Relaxed structures: CuIrGeS4

One point defect at a time was put into CuIrGeS4: S vacancy (next to 1 Cu, 1 Ge and 2 Ir); Ge vacancy; Ir-on-Ge antisite. The perfect cell has 28 atoms. Its lattice was held, and the atoms relaxed.

CuIrGeS4 (Imma), relaxed in SOGGA11 (VASP):
{"group": "Imma", "cell": {"a": 6.965, "b": 7.172, "c": 9.823}, "sites": [["Cu", "4e", 0, 0.25, 0.6249], ["Ge", "4c", 0.25, 0.25, 0.25], ["Ir", "4a", 0, 0, 0], ["S", "8h", 0, 0.0125, 0.2399], ["S", "8i", 0.2231, 0.25, 0.0069]]}

A neutral S vacancy (next to 1 Cu, 1 Ge and 2 Ir) in CuIrGeS4 (Imma), 28-atom cell, relaxed in r2SCAN (our DFT code):
27
Lattice="-6.9833 0 0 0 -7.1148 0 0 0 9.8038" pbc="T T T"
Ir -0.02 -3.551 0.079
S -1.515 -1.779 0.121
Ir -0.02 -0.007 0.079
Cu -3.406 -5.336 1.215
Ge -5.371 -1.779 2.154
S -0.077 -3.481 2.432
S -0.077 -0.077 2.432
S -3.521 -3.496 2.528
Ge -1.82 -1.779 2.501
S -3.521 -0.062 2.528
Cu -0.035 -5.336 3.757
S -5.105 -1.779 4.733
S -1.968 -1.779 4.844
Ir -3.54 -3.556 4.887
Ir -3.54 -0.001 4.887
S -5.096 -5.336 4.998
S -1.955 -5.336 4.978
Cu -6.966 -1.779 6.071
S -3.491 -7.028 7.253
Ge -1.726 -5.336 7.334
S -3.491 -3.645 7.253
Ge -5.276 -5.336 7.397
S -6.949 -7.075 7.52
S -6.949 -3.597 7.52
Cu -3.061 -1.779 8.345
S -5.38 -5.336 9.788
S -1.487 -5.336 9.753

A neutral S vacancy (next to 1 Cu, 1 Ge and 2 Ir) in CuIrGeS4 (Imma), 28-atom cell, relaxed in PBEsol (our DFT code):
27
Lattice="-6.9241 0 0 0 -7.087 0 0 0 9.7353" pbc="T T T"
Ir -0.011 -3.53 0.086
S -1.494 -1.772 0.114
Ir -0.011 -0.013 0.086
Cu -3.374 -5.315 1.205
Ge -5.324 -1.772 2.124
S -0.077 -3.474 2.424
S -0.077 -0.069 2.424
S -3.502 -3.489 2.504
Ge -1.807 -1.772 2.484
S -3.502 -0.054 2.504
Cu -0.041 -5.315 3.727
S -5.068 -1.772 4.703
Ir -3.518 -3.543 4.849
S -1.962 -1.772 4.823
Ir -3.518 -0.001 4.849
S -1.951 -5.315 4.927
S -5.055 -5.315 4.952
Cu -6.919 -1.772 6.037
S -3.458 -7.006 7.196
S -3.458 -3.624 7.196
Ge -5.229 -5.315 7.347
Ge -1.701 -5.315 7.284
S -6.885 -7.063 7.474
S -6.885 -3.567 7.474
Cu -3.016 -1.772 8.27
S -5.335 -5.315 9.734
S -1.463 -5.315 9.696

A neutral Ge vacancy in CuIrGeS4 (Imma), 28-atom cell, relaxed in r2SCAN (our DFT code):
{"group": "P2/m", "cell": {"a": 6.983, "b": 7.115, "c": 9.804, "beta": 90.0}, "sites": [["Cu", "2m", 0.2517, 0, 0.6242], ["Cu", "2n", 0.2361, 0.5, 0.8827], ["Ge", "1a", 0, 0, 0], ["Ge", "1f", 0, 0.5, 0.5], ["Ge", "1h", 0.5, 0.5, 0.5], ["Ir", "4o", 0.2608, 0.2466, 0.2461], ["S", "2m", 0.0322, 0, 0.2428], ["S", "2m", 0.4813, 0, 0.2506], ["S", "2n", 0.0301, 0.5, 0.2562], ["S", "2n", 0.4838, 0.5, 0.2557], ["S", "4o", 0.25, 0.2622, 0.4889], ["S", "4o", 0.2519, 0.2397, 0.0098]]}

A neutral Ge vacancy in CuIrGeS4 (Imma), 28-atom cell, relaxed in PBEsol (our DFT code):
{"group": "P2/m", "cell": {"a": 6.924, "b": 7.087, "c": 9.735, "beta": 90.0}, "sites": [["Cu", "2m", 0.2482, 0, 0.6233], ["Cu", "2n", 0.2356, 0.5, 0.8814], ["Ge", "1a", 0, 0, 0], ["Ge", "1f", 0, 0.5, 0.5], ["Ge", "1h", 0.5, 0.5, 0.5], ["Ir", "4o", 0.2628, 0.2468, 0.2455], ["S", "2m", 0.0346, 0, 0.2439], ["S", "2m", 0.4848, 0, 0.249], ["S", "2n", 0.033, 0.5, 0.2542], ["S", "2n", 0.4849, 0.5, 0.2543], ["S", "4o", 0.2503, 0.2602, 0.4881], ["S", "4o", 0.2558, 0.2397, 0.0086]]}

A neutral Ge vacancy in CuIrGeS4 (Imma), 28-atom cell, relaxed in SOGGA11 (VASP):
{"group": "P2/m", "cell": {"a": 6.965, "b": 7.172, "c": 9.823, "beta": 90.0}, "sites": [["Cu", "2m", 0.2523, 0, 0.6177], ["Cu", "2n", 0.2338, 0.5, 0.8882], ["Ge", "1a", 0, 0, 0], ["Ge", "1f", 0, 0.5, 0.5], ["Ge", "1h", 0.5, 0.5, 0.5], ["Ir", "4o", 0.2558, 0.2475, 0.2492], ["S", "2m", 0.0292, 0, 0.2458], ["S", "2m", 0.4734, 0, 0.2587], ["S", "2n", 0.0299, 0.5, 0.2561], ["S", "2n", 0.4802, 0.5, 0.2545], ["S", "4o", 0.2476, 0.2368, 0.0139], ["S", "4o", 0.2492, 0.2653, 0.4893]]}

A neutral Ir-on-Ge antisite in CuIrGeS4 (Imma), 28-atom cell, spin-polarized, relaxed in r2SCAN (our DFT code):
{"group": "P2/m", "cell": {"a": 6.983, "b": 7.115, "c": 9.804, "beta": 90.0}, "sites": [["Cu", "2m", 0.255, 0, 0.628], ["Cu", "2n", 0.2527, 0.5, 0.8757], ["Ge", "1a", 0, 0, 0], ["Ge", "1f", 0, 0.5, 0.5], ["Ge", "1h", 0.5, 0.5, 0.5], ["Ir", "1d", 0.5, 0, 0], ["Ir", "4o", 0.2481, 0.2503, 0.2518], ["S", "2m", 0.024, 0, 0.2445], ["S", "2m", 0.4742, 0, 0.2404], ["S", "2n", 0.0225, 0.5, 0.2569], ["S", "2n", 0.4736, 0.5, 0.2569], ["S", "4o", 0.2498, 0.2612, 0.4907], ["S", "4o", 0.2555, 0.2312, 0.0105]]}

A neutral Ir-on-Ge antisite in CuIrGeS4 (Imma), 28-atom cell, spin-polarized, relaxed in PBEsol (our DFT code):
{"group": "P2/m", "cell": {"a": 6.924, "b": 7.087, "c": 9.735, "beta": 90.0}, "sites": [["Cu", "2m", 0.2549, 0, 0.6275], ["Cu", "2n", 0.2535, 0.5, 0.8764], ["Ge", "1a", 0, 0, 0], ["Ge", "1f", 0, 0.5, 0.5], ["Ge", "1h", 0.5, 0.5, 0.5], ["Ir", "1d", 0.5, 0, 0], ["Ir", "4o", 0.248, 0.2503, 0.2517], ["S", "2m", 0.0242, 0, 0.2454], ["S", "2m", 0.4738, 0, 0.2405], ["S", "2n", 0.0229, 0.5, 0.2553], ["S", "2n", 0.4729, 0.5, 0.2556], ["S", "4o", 0.2498, 0.2593, 0.4907], ["S", "4o", 0.2566, 0.2321, 0.0103]]}

A neutral Ir-on-Ge antisite in CuIrGeS4 (Imma), 28-atom cell, spin-polarized, relaxed in SOGGA11 (VASP) (doubtful):
{"group": "P2/m", "cell": {"a": 6.965, "b": 7.172, "c": 9.823, "beta": 90.0}, "sites": [["Cu", "2m", 0.2565, 0, 0.6244], ["Cu", "2n", 0.2557, 0.5, 0.8812], ["Ge", "1a", 0, 0, 0], ["Ge", "1f", 0, 0.5, 0.5], ["Ge", "1h", 0.5, 0.5, 0.5], ["Ir", "1d", 0.5, 0, 0], ["Ir", "4o", 0.2469, 0.2505, 0.2518], ["S", "2m", 0.0242, 0, 0.2452], ["S", "2m", 0.4711, 0, 0.2405], ["S", "2n", 0.0225, 0.5, 0.2557], ["S", "2n", 0.4708, 0.5, 0.2556], ["S", "4o", 0.2497, 0.2627, 0.49], ["S", "4o", 0.2558, 0.2293, 0.0114]]}
